Relaxed point defects in ZnAlSbTe (R3m)

Each is one defect in a periodic cell, named by the atoms that it adds and removes. Nearby atoms may have rearranged, and its site needn't be the most stable one. Unless it was free, the lattice is the bulk crystal's, which may come from another functional.

Zn in place of one Sb atom (Al12Sb11Te12Zn13, charge -1), relaxed in r2SCAN+rVV10:
48
Lattice="-8.6607 2.5001 -7.0657 -2.1652 -8.7504 -7.0657 -10.8258 1.2501 7.0657" pbc="T T T"
Zn -10.673 -6.165 -11.766
Al -11.136 -3.997 -10.712
Te -6.51 -3.765 -8.055
Te -4.301 -7.497 -8.03
Te -15.178 -3.752 -8.016
Te -10.856 -3.696 -8.024
Te -8.635 0.023 -8.033
Zn -8.703 -5.026 -7.161
Zn -17.365 -4.989 -7.07
Zn -6.512 -1.273 -7.095
Zn -21.528 -4.933 -7.043
Zn -12.984 -4.918 -7.017
Zn -10.78 -1.198 -7.021
Sb -8.726 -5.04 -4.553
Sb -17.548 -5.062 -4.467
Sb -4.411 -4.933 -4.483
Sb -19.654 -1.414 -4.471
Sb -6.478 -1.356 -4.485
Sb -15.17 -1.257 -4.473
Sb -13.053 -4.891 -4.427
Sb -10.722 -1.028 -4.4
Sb -12.747 2.478 -4.397
Al -10.898 -6.293 -3.71
Al -15.27 -6.178 -3.611
Al -6.552 -6.239 -3.636
Al -8.679 -2.556 -3.639
Al -17.393 -2.541 -3.649
Al -4.279 -2.47 -3.577
Al -12.921 -2.372 -3.585
Al -6.864 1.101 -3.644
Al -15.013 1.248 -3.585
Al -10.349 1.525 -3.379
Te -10.782 -6.222 -1.075
Te -8.669 -2.52 -0.954
Te -6.466 1.197 -0.957
Te -12.986 -2.466 -0.926
Te -4.317 -2.494 -0.916
Te -15.132 1.243 -0.927
Te -10.763 1.288 -0.781
Zn -15.175 -3.761 -0.028
Zn -10.84 -3.784 -0.01
Zn -6.501 -3.757 -0.019
Zn -12.991 0.008 0.041
Zn -8.587 -0.037 0.041
Zn -4.269 0.009 0.05
Sb -8.597 -0.107 2.632
Sb -12.934 0.035 2.638
Al -10.82 -1.383 3.451
